Relaxed structures from a DFT study of CH3CH2CH2CH3 adsorbed on Si-terminated tetragonal WSi2(112)

They can include metastable forms and reference structures, such as a clean host or a free molecule. Learned potentials proposed many of the starting structures, and made any amorphous part.

A slab (C4H10Si60W24), relaxed in rev-vdW-DF2 with the first 48 atoms held:
98
Lattice="12.8777 0 0 -3.2607 9.6582 0 0 0 25" pbc="T T F"
Si 3.079 3.092 6
Si 9.518 3.092 6
Si -0.154 6.311 6
Si 6.285 6.311 6
Si 3.051 9.531 6
Si 9.49 9.531 6
Si 5.51 2.3 6.67
Si 11.949 2.3 6.67
Si 2.276 5.519 6.67
Si 8.715 5.519 6.67
Si -0.957 8.739 6.67
Si 5.482 8.739 6.67
W 1.479 1.485 7.322
W 7.918 1.485 7.322
W 4.685 4.705 7.322
W 11.124 4.705 7.322
W 1.451 7.924 7.322
W 7.89 7.924 7.322
Si 3.887 0.671 7.973
Si 10.326 0.671 7.973
Si 0.654 3.89 7.973
Si 7.093 3.89 7.973
Si 3.86 7.109 7.973
Si 10.299 7.109 7.973
Si 3.085 3.098 8.643
Si 9.524 3.098 8.643
Si -0.148 6.317 8.643
Si 6.29 6.317 8.643
Si 3.057 9.537 8.643
Si 9.496 9.537 8.643
W 5.493 2.283 9.294
W 11.932 2.283 9.294
W 2.26 5.503 9.294
W 8.699 5.503 9.294
W -0.973 8.722 9.294
W 5.465 8.722 9.294
Si 1.462 1.468 9.946
Si 7.901 1.468 9.946
Si 4.668 4.688 9.946
Si 11.107 4.688 9.946
Si 1.435 7.907 9.946
Si 7.874 7.907 9.946
Si 3.893 0.676 10.616
Si 10.332 0.676 10.616
Si 0.66 3.896 10.616
Si 7.099 3.896 10.616
Si 3.866 7.115 10.616
Si 10.304 7.115 10.616
W 3.077 3.09 11.271
W 9.516 3.09 11.27
W -0.156 6.309 11.271
W 6.282 6.31 11.271
W 3.05 9.529 11.271
W 9.489 9.528 11.271
Si 5.504 2.299 11.882
Si 11.943 2.3 11.877
Si 2.272 5.519 11.882
Si 8.71 5.519 11.875
Si -0.961 8.737 11.882
Si 5.477 8.738 11.882
Si 1.467 1.454 12.76
Si 7.904 1.457 12.765
Si 4.67 4.675 12.764
Si 11.111 4.675 12.766
Si 1.438 7.895 12.762
Si 7.874 7.894 12.761
W 3.917 0.704 13.179
W 10.357 0.704 13.177
W 0.685 3.924 13.176
W 7.122 3.924 13.175
W 3.889 7.143 13.179
W 10.329 7.142 13.177
Si 3.088 3.054 13.886
Si 9.526 3.052 13.883
Si -0.145 6.272 13.886
Si 6.29 6.273 13.888
Si 3.06 9.493 13.888
Si 9.498 9.485 13.888
Si -0.718 2.207 14.375
Si 5.703 2.223 14.39
Si 2.469 5.439 14.389
Si 8.899 5.445 14.372
Si -0.758 8.654 14.391
Si 5.675 8.662 14.389
H -1.079 4.959 16.632
H 8.323 2.36 16.753
H 10.834 2.634 16.775
H 9.318 4.679 16.944
H 9.114 0.992 17.565
C 8.928 2.075 17.63
C -1.561 5.175 17.601
C 10.232 2.867 17.676
C 10.023 4.379 17.747
H -1.742 6.259 17.652
H -0.842 4.914 18.393
H 8.317 2.262 18.527
H 10.845 2.542 18.535
H 9.518 4.637 18.695

A slab (C4H10Si60W24), relaxed in rev-vdW-DF2 with the first 48 atoms held:
98
Lattice="12.8777 0 0 -3.2607 9.6582 0 0 0 25" pbc="T T F"
Si 3.079 3.092 6
Si 9.518 3.092 6
Si -0.154 6.311 6
Si 6.285 6.311 6
Si 3.051 9.531 6
Si 9.49 9.531 6
Si 5.51 2.3 6.67
Si 11.949 2.3 6.67
Si 2.276 5.519 6.67
Si 8.715 5.519 6.67
Si -0.957 8.739 6.67
Si 5.482 8.739 6.67
W 1.479 1.485 7.322
W 7.918 1.485 7.322
W 4.685 4.705 7.322
W 11.124 4.705 7.322
W 1.451 7.924 7.322
W 7.89 7.924 7.322
Si 3.887 0.671 7.973
Si 10.326 0.671 7.973
Si 0.654 3.89 7.973
Si 7.093 3.89 7.973
Si 3.86 7.109 7.973
Si 10.299 7.109 7.973
Si 3.085 3.098 8.643
Si 9.524 3.098 8.643
Si -0.148 6.317 8.643
Si 6.29 6.317 8.643
Si 3.057 9.537 8.643
Si 9.496 9.537 8.643
W 5.493 2.283 9.294
W 11.932 2.283 9.294
W 2.26 5.503 9.294
W 8.699 5.503 9.294
W -0.973 8.722 9.294
W 5.465 8.722 9.294
Si 1.462 1.468 9.946
Si 7.901 1.468 9.946
Si 4.668 4.688 9.946
Si 11.107 4.688 9.946
Si 1.435 7.907 9.946
Si 7.874 7.907 9.946
Si 3.893 0.676 10.616
Si 10.332 0.676 10.616
Si 0.66 3.896 10.616
Si 7.099 3.896 10.616
Si 3.866 7.115 10.616
Si 10.304 7.115 10.616
W 3.077 3.089 11.271
W 9.517 3.089 11.271
W -0.157 6.309 11.27
W 6.283 6.309 11.269
W 3.049 9.529 11.27
W 9.489 9.528 11.271
Si 5.504 2.299 11.88
Si 11.944 2.299 11.882
Si 2.272 5.518 11.882
Si 8.71 5.52 11.878
Si -0.962 8.738 11.881
Si 5.478 8.738 11.879
Si 1.465 1.456 12.765
Si 7.902 1.455 12.761
Si 4.67 4.675 12.767
Si 11.111 4.673 12.763
Si 1.437 7.894 12.761
Si 7.876 7.894 12.769
W 3.918 0.703 13.178
W 10.356 0.704 13.177
W 0.685 3.923 13.178
W 7.123 3.922 13.175
W 3.889 7.142 13.173
W 10.33 7.142 13.176
Si 9.525 3.049 13.887
Si 3.089 3.053 13.888
Si -0.145 6.272 13.886
Si 6.292 6.273 13.882
Si 3.058 9.491 13.887
Si 9.499 9.491 13.887
Si -0.734 2.218 14.39
Si 5.702 2.222 14.384
Si 2.467 5.444 14.389
Si 8.918 5.431 14.379
Si -0.762 8.658 14.388
Si 5.661 8.669 14.38
H 4.746 4.796 16.642
H 8.154 7.541 16.745
H 7.233 5.154 16.819
H 5.663 7.159 16.84
H 5.512 3.477 17.555
C 5.295 4.556 17.568
C 6.571 5.388 17.675
C 6.305 6.893 17.703
C 7.579 7.734 17.666
H 7.355 8.811 17.698
H 4.619 4.754 18.414
H 8.235 7.5 18.52
H 7.135 5.101 18.58
H 5.712 7.141 18.601

A slab (C4H10Si60W24), relaxed in rev-vdW-DF2 with the first 48 atoms held:
98
Lattice="12.8777 0 0 -3.2607 9.6582 0 0 0 25" pbc="T T F"
Si 3.079 3.092 6
Si 9.518 3.092 6
Si -0.154 6.311 6
Si 6.285 6.311 6
Si 3.051 9.531 6
Si 9.49 9.531 6
Si 5.51 2.3 6.67
Si 11.949 2.3 6.67
Si 2.276 5.519 6.67
Si 8.715 5.519 6.67
Si -0.957 8.739 6.67
Si 5.482 8.739 6.67
W 1.479 1.485 7.322
W 7.918 1.485 7.322
W 4.685 4.705 7.322
W 11.124 4.705 7.322
W 1.451 7.924 7.322
W 7.89 7.924 7.322
Si 3.887 0.671 7.973
Si 10.326 0.671 7.973
Si 0.654 3.89 7.973
Si 7.093 3.89 7.973
Si 3.86 7.109 7.973
Si 10.299 7.109 7.973
Si 3.085 3.098 8.643
Si 9.524 3.098 8.643
Si -0.148 6.317 8.643
Si 6.29 6.317 8.643
Si 3.057 9.537 8.643
Si 9.496 9.537 8.643
W 5.493 2.283 9.294
W 11.932 2.283 9.294
W 2.26 5.503 9.294
W 8.699 5.503 9.294
W -0.973 8.722 9.294
W 5.465 8.722 9.294
Si 1.462 1.468 9.946
Si 7.901 1.468 9.946
Si 4.668 4.688 9.946
Si 11.107 4.688 9.946
Si 1.435 7.907 9.946
Si 7.874 7.907 9.946
Si 3.893 0.676 10.616
Si 10.332 0.676 10.616
Si 0.66 3.896 10.616
Si 7.099 3.896 10.616
Si 3.866 7.115 10.616
Si 10.304 7.115 10.616
W 3.077 3.089 11.271
W 9.516 3.09 11.27
W -0.156 6.309 11.271
W 6.282 6.31 11.271
W 3.05 9.529 11.271
W 9.489 9.528 11.271
Si 5.504 2.299 11.882
Si 11.943 2.3 11.878
Si 2.272 5.519 11.882
Si 8.711 5.518 11.876
Si -0.961 8.737 11.882
Si 5.477 8.738 11.882
Si 1.467 1.454 12.761
Si 7.904 1.456 12.765
Si 4.67 4.675 12.762
Si 11.111 4.675 12.767
Si 1.438 7.895 12.763
Si 7.874 7.894 12.761
W 3.917 0.703 13.178
W 10.357 0.703 13.176
W 0.686 3.923 13.176
W 7.122 3.924 13.175
W 3.889 7.143 13.179
W 10.329 7.142 13.177
Si 3.088 3.052 13.887
Si 9.526 3.052 13.882
Si -0.145 6.271 13.888
Si 6.29 6.273 13.888
Si 3.06 9.492 13.889
Si 9.498 9.485 13.887
Si -0.72 2.207 14.377
Si 5.703 2.222 14.389
Si 2.471 5.437 14.389
Si 8.898 5.446 14.373
Si -0.758 8.653 14.391
Si 5.677 8.661 14.388
H -1.252 4.74 16.642
H 8.177 2.107 16.704
H 10.679 2.4 16.787
H 9.14 4.439 16.92
H 8.948 0.754 17.562
C 8.758 1.837 17.603
C 11.127 4.952 17.603
H -1.94 6.034 17.649
C 10.056 2.636 17.673
C 9.836 4.147 17.732
H -1.041 4.697 18.406
H 8.12 2.036 18.479
H 10.652 2.319 18.547
H 9.317 4.405 18.672

A slab (C4H10Si60W24), relaxed in rev-vdW-DF2 with the first 48 atoms held:
98
Lattice="12.8777 0 0 -3.2607 9.6582 0 0 0 25" pbc="T T F"
Si 3.079 3.092 6
Si 9.518 3.092 6
Si -0.154 6.311 6
Si 6.285 6.311 6
Si 3.051 9.531 6
Si 9.49 9.531 6
Si 5.51 2.3 6.67
Si 11.949 2.3 6.67
Si 2.276 5.519 6.67
Si 8.715 5.519 6.67
Si -0.957 8.739 6.67
Si 5.482 8.739 6.67
W 1.479 1.485 7.322
W 7.918 1.485 7.322
W 4.685 4.705 7.322
W 11.124 4.705 7.322
W 1.451 7.924 7.322
W 7.89 7.924 7.322
Si 3.887 0.671 7.973
Si 10.326 0.671 7.973
Si 0.654 3.89 7.973
Si 7.093 3.89 7.973
Si 3.86 7.109 7.973
Si 10.299 7.109 7.973
Si 3.085 3.098 8.643
Si 9.524 3.098 8.643
Si -0.148 6.317 8.643
Si 6.29 6.317 8.643
Si 3.057 9.537 8.643
Si 9.496 9.537 8.643
W 5.493 2.283 9.294
W 11.932 2.283 9.294
W 2.26 5.503 9.294
W 8.699 5.503 9.294
W -0.973 8.722 9.294
W 5.465 8.722 9.294
Si 1.462 1.468 9.946
Si 7.901 1.468 9.946
Si 4.668 4.688 9.946
Si 11.107 4.688 9.946
Si 1.435 7.907 9.946
Si 7.874 7.907 9.946
Si 3.893 0.676 10.616
Si 10.332 0.676 10.616
Si 0.66 3.896 10.616
Si 7.099 3.896 10.616
Si 3.866 7.115 10.616
Si 10.304 7.115 10.616
W 3.077 3.089 11.27
W 9.516 3.09 11.27
W -0.156 6.309 11.271
W 6.282 6.31 11.27
W 3.049 9.528 11.271
W 9.489 9.528 11.27
Si 5.505 2.298 11.882
Si 11.943 2.3 11.878
Si 2.271 5.519 11.881
Si 8.711 5.518 11.876
Si -0.961 8.738 11.882
Si 5.476 8.739 11.881
Si 1.466 1.454 12.762
Si 7.903 1.456 12.77
Si 4.67 4.675 12.761
Si 11.11 4.675 12.768
Si 1.438 7.895 12.765
Si 7.874 7.895 12.76
W 3.917 0.703 13.178
W 10.357 0.703 13.175
W 0.685 3.924 13.177
W 7.122 3.924 13.174
W 3.89 7.142 13.178
W 10.328 7.143 13.177
Si 3.088 3.055 13.885
Si 9.526 3.054 13.883
Si -0.146 6.273 13.888
Si 6.291 6.273 13.887
Si 3.061 9.494 13.889
Si 9.497 9.488 13.887
Si -0.726 2.212 14.378
Si 5.693 2.229 14.389
Si 2.466 5.443 14.388
Si 8.892 5.451 14.375
Si -0.765 8.659 14.39
Si 5.675 8.663 14.388
H 8.114 1.981 16.711
H -1.31 4.645 16.705
H 10.609 2.295 16.805
H 9.074 4.33 16.919
H 8.883 0.64 17.588
C 8.688 1.723 17.617
C 9.982 2.53 17.688
C 9.752 4.039 17.745
C 11.041 4.852 17.652
H 10.845 5.933 17.695
H 8.043 1.928 18.486
H -1.148 4.599 18.474
H 10.576 2.219 18.567
H 9.209 4.291 18.674

A slab (C4H10Si60W24), relaxed in rev-vdW-DF2 with the first 48 atoms held:
98
Lattice="12.8777 0 0 -3.2607 9.6582 0 0 0 25" pbc="T T F"
Si 3.079 3.092 6
Si 9.518 3.092 6
Si -0.154 6.311 6
Si 6.285 6.311 6
Si 3.051 9.531 6
Si 9.49 9.531 6
Si 5.51 2.3 6.67
Si 11.949 2.3 6.67
Si 2.276 5.519 6.67
Si 8.715 5.519 6.67
Si -0.957 8.739 6.67
Si 5.482 8.739 6.67
W 1.479 1.485 7.322
W 7.918 1.485 7.322
W 4.685 4.705 7.322
W 11.124 4.705 7.322
W 1.451 7.924 7.322
W 7.89 7.924 7.322
Si 3.887 0.671 7.973
Si 10.326 0.671 7.973
Si 0.654 3.89 7.973
Si 7.093 3.89 7.973
Si 3.86 7.109 7.973
Si 10.299 7.109 7.973
Si 3.085 3.098 8.643
Si 9.524 3.098 8.643
Si -0.148 6.317 8.643
Si 6.29 6.317 8.643
Si 3.057 9.537 8.643
Si 9.496 9.537 8.643
W 5.493 2.283 9.294
W 11.932 2.283 9.294
W 2.26 5.503 9.294
W 8.699 5.503 9.294
W -0.973 8.722 9.294
W 5.465 8.722 9.294
Si 1.462 1.468 9.946
Si 7.901 1.468 9.946
Si 4.668 4.688 9.946
Si 11.107 4.688 9.946
Si 1.435 7.907 9.946
Si 7.874 7.907 9.946
Si 3.893 0.676 10.616
Si 10.332 0.676 10.616
Si 0.66 3.896 10.616
Si 7.099 3.896 10.616
Si 3.866 7.115 10.616
Si 10.304 7.115 10.616
W 3.077 3.089 11.271
W 9.516 3.089 11.27
W -0.155 6.308 11.271
W 6.282 6.309 11.271
W 3.05 9.528 11.272
W 9.49 9.527 11.271
Si 5.504 2.299 11.881
Si 11.943 2.3 11.876
Si 2.272 5.518 11.882
Si 8.711 5.518 11.876
Si -0.961 8.737 11.882
Si 5.477 8.738 11.882
Si 1.469 1.452 12.759
Si 7.905 1.455 12.763
Si 4.671 4.674 12.763
Si 11.112 4.672 12.767
Si 1.439 7.893 12.762
Si 7.875 7.893 12.76
W 3.918 0.703 13.179
W 10.359 0.702 13.176
W 0.686 3.922 13.177
W 7.122 3.923 13.175
W 3.89 7.142 13.178
W 10.331 7.142 13.175
Si 3.089 3.049 13.888
Si 9.526 3.048 13.883
Si -0.143 6.266 13.888
Si 6.292 6.27 13.888
Si 3.063 9.489 13.889
Si 9.5 9.48 13.888
Si -0.706 2.196 14.373
Si 5.713 2.215 14.386
Si 2.481 5.431 14.388
Si 8.91 5.437 14.372
Si -0.747 8.644 14.389
Si 5.684 8.655 14.389
H 8.66 1.858 16.667
H 10.975 2.882 16.75
H -1.665 5.389 16.68
H 8.901 4.359 16.904
H -0.282 4.639 17.511
C 8.449 2.368 17.622
C 10.737 3.495 17.643
C -1.368 4.809 17.57
H 7.362 2.531 17.681
C 9.222 3.681 17.721
H 8.732 1.679 18.433
H 11.078 2.899 18.509
H -1.565 5.437 18.453
H 8.966 4.206 18.659
